Relaxed structures: Im-3 IrP3(110) on F-43m InP(110)

1 cell of IrP3(110) on 2 of InP(110), with [1-1-1] along [1-1-2]; the film is strained by +3.8% and +3.8% in the plane and −2.2% along its normal. The learned potential PET-MAD placed the film on the substrate, for up to three pairs of terminations. DFT then relaxed up to 6 Å on each side of the interface, with the rest of the substrate held and the rest of the film rigid, and the same atoms of each slab alone.

The interface (22 In, 16 Ir and 70 P atoms), relaxed in r2SCAN+rVV10:
108
Lattice="4.162 5.886 0 -4.162 5.886 0 0 0 57.6" pbc="T T F"
P -2.083 4.235 6.848
P 2.079 4.235 6.848
In -0.003 5.468 7.509
In -0.003 11.354 7.509
In -2.079 8.816 9.068
In 2.084 8.816 9.068
P 0.002 1.466 9.168
P 0.002 7.352 9.168
P -2.08 4.383 11.202
P 2.082 4.383 11.202
In 0.002 5.865 11.262
In 0.002 11.752 11.262
P 0 1.472 13.308
In -2.081 2.943 13.308
In 2.081 2.943 13.308
P 0 7.358 13.308
In 0 0 15.389
P -2.081 4.415 15.389
P 2.081 4.415 15.389
In 0 5.886 15.389
P 0 1.472 17.47
In -2.081 2.943 17.47
In 2.081 2.943 17.47
P 0 7.358 17.47
In 0 0 19.551
P -2.081 4.415 19.551
P 2.081 4.415 19.551
In 0 5.886 19.551
P 0 1.472 21.632
In -2.081 2.943 21.632
In 2.081 2.943 21.632
P 0 7.358 21.632
P 2.13 4.5 23.684
In -4.058 5.889 23.713
In -0.016 5.874 23.69
P -2.042 4.333 23.752
P -0.05 7.402 25.737
P 0.2 1.426 25.807
In 2.091 3.107 25.79
In 2.195 8.627 25.781
In -0.367 5.725 27.582
P -2.292 4.137 27.886
P 1.76 4.343 28.056
In -3.788 6.375 28.276
Ir 2.016 6.472 29.058
P 0.889 2.894 29.45
P -1.565 2.818 29.525
P -0.091 6.468 30.147
P -3.362 5.62 30.937
P 2.736 5.631 30.991
Ir 1.769 3.537 31.639
P -0.298 8.17 31.592
Ir -2.387 3.572 31.652
P -0.296 4.774 31.704
P 0.834 1.498 32.456
P 2.712 7.414 32.492
P -0.312 6.443 33.254
P 2.642 4.362 33.671
P 0.889 10.263 33.669
Ir -2.39 6.483 34.435
Ir 1.771 6.489 34.438
P -1.515 8.579 35.2
P 0.895 8.594 35.198
P -0.314 0.635 35.618
P -1.449 5.596 36.408
P 0.837 5.607 36.411
P -0.316 2.294 37.167
Ir -2.395 3.533 37.215
Ir 1.768 3.533 37.214
P -0.308 10.665 37.251
P -1.464 7.347 38.016
P 0.826 7.357 38.022
P -0.311 0.547 38.803
P -1.522 4.364 39.228
P 0.887 4.378 39.223
Ir -2.398 6.476 39.987
Ir 1.771 6.477 39.988
P -1.515 2.693 40.749
P 0.895 2.708 40.746
P -0.313 6.521 41.166
P -3.325 5.607 41.96
P 2.713 5.596 41.956
P -0.316 8.18 42.715
Ir -2.394 3.533 42.761
Ir 1.767 3.533 42.763
P -0.308 4.779 42.799
P 0.826 1.471 43.57
P 2.699 7.347 43.564
P -0.311 6.433 44.352
P 2.64 4.364 44.776
P 0.887 10.264 44.771
Ir -2.391 6.477 45.536
Ir 1.764 6.476 45.535
P -1.521 8.595 46.32
P 0.901 8.585 46.32
P -0.312 0.658 46.727
P 0.828 5.548 47.443
P -1.472 5.527 47.458
P -0.279 2.343 48.265
Ir -2.361 3.527 48.339
Ir 1.779 3.59 48.315
P -0.287 10.712 48.386
P 0.792 7.152 49.049
P -1.444 7.362 49.008
P -0.203 0.673 49.886
P 0.744 4.936 50.207
P -1.403 4.537 50.272
Ir -2.316 6.486 50.799

The strained slab of Im-3 IrP3(110) alone (16 Ir and 48 P atoms), relaxed in r2SCAN+rVV10:
64
Lattice="4.162 5.886 0 -4.162 5.886 0 0 0 35.84" pbc="T T F"
Ir 1.897 6.487 7.092
P -1.341 2.584 7.585
P 0.843 2.201 7.672
P -0.147 6.409 7.995
P -3.26 5.837 8.825
P 2.809 5.618 8.864
P -0.227 8.123 9.504
Ir 1.844 3.51 9.564
Ir -2.3 3.553 9.56
P -0.215 4.766 9.629
P 0.894 1.526 10.45
P 2.753 7.421 10.417
P -0.239 6.437 11.182
P 2.728 4.379 11.59
P 0.959 10.277 11.579
Ir -2.318 6.498 12.381
Ir 1.84 6.503 12.367
P -1.44 8.593 13.131
P 0.971 8.609 13.128
P -0.238 0.649 13.549
P -1.373 5.61 14.339
P 0.913 5.622 14.342
P -0.24 2.308 15.097
Ir -2.319 3.547 15.146
Ir 1.844 3.548 15.144
P -0.233 10.679 15.182
P -1.388 7.362 15.947
P 0.901 7.372 15.953
P -0.236 0.561 16.734
P -1.446 4.379 17.159
P 0.962 4.392 17.154
Ir -2.322 6.491 17.918
Ir 1.847 6.492 17.919
P -1.44 2.707 18.679
P 0.971 2.723 18.676
P -0.238 6.535 19.097
P -3.249 5.622 19.89
P 2.789 5.61 19.887
P -0.24 8.194 20.645
Ir -2.319 3.548 20.692
Ir 1.843 3.547 20.694
P -0.233 4.793 20.73
P 0.901 1.486 21.501
P 2.774 7.362 21.495
P -0.236 6.447 22.282
P 2.716 4.379 22.707
P 0.962 10.278 22.702
Ir -2.315 6.492 23.467
Ir 1.84 6.491 23.466
P -1.446 8.61 24.251
P 0.976 8.599 24.251
P -0.236 0.672 24.658
P -1.396 5.542 25.389
P 0.904 5.562 25.373
P -0.203 2.357 26.196
Ir 1.855 3.604 26.245
Ir -2.285 3.541 26.269
P -0.212 10.726 26.317
P -1.369 7.377 26.938
P 0.868 7.167 26.98
P -0.128 0.687 27.817
P 0.82 4.95 28.138
P -1.327 4.551 28.202
Ir -2.241 6.5 28.729
